Relaxed structures: R-3m Bi2GeTe4(0001) on F-43m ZnS(110)

5 cells of Bi2GeTe4(0001) on 4 of ZnS(110), with [10-10] along [1-10]; the film is strained by +1.2% and −0.8% in the plane and +0.4% along its normal. The learned potential PET-MAD placed the film on the substrate, for up to three pairs of terminations. DFT then relaxed up to 6 Å on each side of the interface, with the rest of the substrate held and the rest of the film rigid, and the same atoms of each slab alone.

The interface (20 Bi, 10 Ge, 40 S, 40 Te and 40 Zn atoms), relaxed in r2SCAN+rVV10:
150
Lattice="-7.595 0 0 -3.7975 -10.7409 0 0 0 60.48" pbc="T T F"
S -7.597 -6.62 7.613
S -3.799 -6.62 7.613
S -7.597 -1.25 7.613
S -3.799 -1.25 7.613
Zn -9.497 -7.673 8.178
Zn -5.699 -7.673 8.178
Zn -5.699 -2.303 8.178
Zn -1.902 -2.303 8.178
Zn -7.593 -5.375 9.553
Zn -3.796 -5.375 9.553
Zn -7.593 -0.004 9.553
Zn -3.796 -0.004 9.553
S -9.493 -9.398 9.655
S -5.695 -9.398 9.655
S -5.695 -4.027 9.655
S -1.898 -4.027 9.655
S -7.594 -6.694 11.512
S -3.796 -6.694 11.512
S -7.594 -1.323 11.512
S -3.796 -1.323 11.512
Zn -9.493 -8.045 11.561
Zn -5.695 -8.045 11.561
Zn -5.695 -2.675 11.561
Zn -1.898 -2.675 11.561
S -9.494 -9.398 13.432
S -5.696 -9.398 13.432
Zn -7.595 -5.37 13.432
Zn -3.798 -5.37 13.432
S -5.696 -4.028 13.432
S -1.899 -4.028 13.432
Zn -3.798 0 13.432
Zn 0 0 13.432
Zn -9.494 -8.056 15.33
Zn -5.696 -8.056 15.33
S -7.595 -6.713 15.33
S -3.798 -6.713 15.33
Zn -5.696 -2.685 15.33
Zn -1.899 -2.685 15.33
S -7.595 -1.343 15.33
S -3.798 -1.343 15.33
S -9.494 -9.398 17.229
S -5.696 -9.398 17.229
Zn -7.595 -5.37 17.229
Zn -3.798 -5.37 17.229
S -5.696 -4.028 17.229
S -1.899 -4.028 17.229
Zn -3.798 0 17.229
Zn 0 0 17.229
Zn -9.494 -8.056 19.128
Zn -5.696 -8.056 19.128
S -7.595 -6.713 19.128
S -3.798 -6.713 19.128
Zn -5.696 -2.685 19.128
Zn -1.899 -2.685 19.128
S -7.595 -1.343 19.128
S -3.798 -1.343 19.128
Zn -7.596 -10.726 21
Zn -3.798 -10.74 21.022
S -9.497 -9.386 21.035
S -5.695 -9.387 21.032
Zn -7.597 -5.361 21.009
Zn -3.798 -5.357 21.007
S -5.698 -4.013 21.035
S -1.899 -4.012 21.037
S -7.598 -6.717 22.912
S -3.8 -6.716 22.907
S -7.598 -1.347 22.933
S -3.8 -1.342 22.901
Zn -9.502 -8.063 22.98
Zn -5.692 -8.063 22.974
Zn -5.695 -2.69 22.98
Zn -1.905 -2.691 22.986
Zn -7.598 -10.388 24.41
Zn -7.598 -5.03 24.44
Zn -3.8 -10.46 24.54
Zn -3.802 -5.077 24.484
S -9.498 -9.301 24.92
S -5.697 -9.301 24.909
S -5.69 -3.934 24.916
S -1.911 -3.939 24.921
Te -3.768 -6.727 27.715
Te -3.781 -2.407 27.775
Te -7.574 -0.364 27.754
Te -7.589 -8.873 27.868
Te -7.582 -4.67 27.869
Bi -5.057 -8.895 29.479
Bi -5.042 -4.612 29.501
Bi -1.29 -2.462 29.523
Bi -5.059 -0.321 29.543
Bi -8.888 -6.765 29.584
Te -6.327 -6.763 31.59
Te -2.544 -4.593 31.64
Te -6.341 -2.47 31.62
Te -2.534 -0.298 31.59
Te -10.149 -8.915 31.657
Ge -7.618 -8.909 33.268
Ge -3.821 -6.761 33.268
Ge -7.618 -4.612 33.268
Ge -3.821 -2.464 33.268
Ge -7.618 -0.316 33.268
Te -5.092 -8.907 34.919
Te -8.889 -6.759 34.919
Te -5.092 -4.611 34.919
Te -1.294 -2.463 34.919
Te -5.092 -0.315 34.919
Bi -10.165 -8.909 37.012
Bi -6.367 -6.76 37.012
Bi -2.57 -4.612 37.012
Bi -6.367 -2.464 37.012
Bi -2.57 -0.316 37.012
Te -7.642 -8.907 38.754
Te -3.844 -6.759 38.754
Te -7.642 -4.611 38.754
Te -3.844 -2.462 38.754
Te -7.642 -0.314 38.754
Te -5.056 -8.909 41.921
Te -8.854 -6.761 41.921
Te -5.056 -4.612 41.921
Te -1.259 -2.464 41.921
Te -5.056 -0.316 41.921
Bi -10.134 -8.908 43.666
Bi -6.336 -6.76 43.666
Bi -2.539 -4.612 43.666
Bi -6.336 -2.464 43.666
Bi -2.539 -0.315 43.666
Te -7.605 -8.908 45.761
Te -3.808 -6.759 45.761
Te -7.605 -4.611 45.761
Te -3.808 -2.463 45.761
Te -7.605 -0.315 45.761
Ge -5.087 -8.909 47.415
Ge -8.884 -6.761 47.415
Ge -5.087 -4.612 47.415
Ge -1.289 -2.464 47.415
Ge -5.087 -0.316 47.415
Te -10.164 -8.905 49.047
Te -6.367 -6.757 49.047
Te -2.569 -4.609 49.047
Te -6.367 -2.461 49.047
Te -2.569 -0.313 49.047
Bi -7.655 -8.907 51.151
Bi -3.858 -6.759 51.151
Bi -7.655 -4.611 51.151
Bi -3.858 -2.463 51.151
Bi -7.655 -0.315 51.151
Te -5.138 -8.905 52.887
Te -8.936 -6.757 52.887
Te -5.138 -4.609 52.887
Te -1.341 -2.461 52.887
Te -5.139 -0.313 52.887

The strained slab of R-3m Bi2GeTe4(0001) alone (20 Bi, 10 Ge and 40 Te atoms), relaxed in r2SCAN+rVV10:
70
Lattice="-7.595 0 0 -3.7975 -10.7409 0 0 0 38.4" pbc="T T F"
Te -7.586 -8.903 6.659
Te -3.788 -6.755 6.658
Te -7.586 -4.606 6.658
Te -3.789 -2.458 6.658
Te -7.586 -0.31 6.658
Bi -5.064 -8.903 8.388
Bi -8.861 -6.755 8.389
Bi -5.064 -4.607 8.388
Bi -1.266 -2.458 8.388
Bi -5.064 -0.31 8.389
Te -10.155 -8.903 10.481
Te -6.357 -6.756 10.481
Te -2.56 -4.607 10.481
Te -6.358 -2.46 10.481
Te -2.56 -0.311 10.481
Ge -7.638 -8.908 12.13
Ge -3.841 -6.76 12.13
Ge -7.638 -4.611 12.13
Ge -3.841 -2.463 12.13
Ge -7.638 -0.315 12.13
Te -5.112 -8.906 13.78
Te -8.909 -6.758 13.78
Te -5.112 -4.61 13.78
Te -1.314 -2.462 13.78
Te -5.112 -0.313 13.78
Bi -10.184 -8.908 15.873
Bi -6.387 -6.759 15.873
Bi -2.589 -4.611 15.873
Bi -6.387 -2.463 15.873
Bi -2.589 -0.315 15.873
Te -7.662 -8.906 17.615
Te -3.864 -6.758 17.615
Te -7.662 -4.61 17.615
Te -3.864 -2.461 17.615
Te -7.662 -0.313 17.615
Te -5.076 -8.908 20.783
Te -8.873 -6.76 20.783
Te -5.076 -4.611 20.783
Te -1.278 -2.463 20.783
Te -5.076 -0.315 20.783
Bi -10.153 -8.907 22.527
Bi -6.356 -6.759 22.527
Bi -2.558 -4.611 22.527
Bi -6.356 -2.462 22.527
Bi -2.558 -0.314 22.527
Te -7.625 -8.906 24.623
Te -3.827 -6.758 24.623
Te -7.625 -4.61 24.623
Te -3.827 -2.462 24.623
Te -7.625 -0.314 24.623
Ge -5.106 -8.908 26.277
Ge -8.904 -6.76 26.277
Ge -5.106 -4.611 26.277
Ge -1.309 -2.463 26.277
Ge -5.106 -0.315 26.277
Te -10.184 -8.904 27.909
Te -6.386 -6.756 27.909
Te -2.589 -4.608 27.909
Te -6.386 -2.46 27.909
Te -2.589 -0.312 27.909
Bi -7.675 -8.906 30.012
Bi -3.878 -6.758 30.012
Bi -7.675 -4.61 30.012
Bi -3.878 -2.462 30.012
Bi -7.675 -0.313 30.012
Te -5.158 -8.904 31.748
Te -8.956 -6.756 31.748
Te -5.158 -4.608 31.748
Te -1.361 -2.46 31.748
Te -5.158 -0.311 31.748
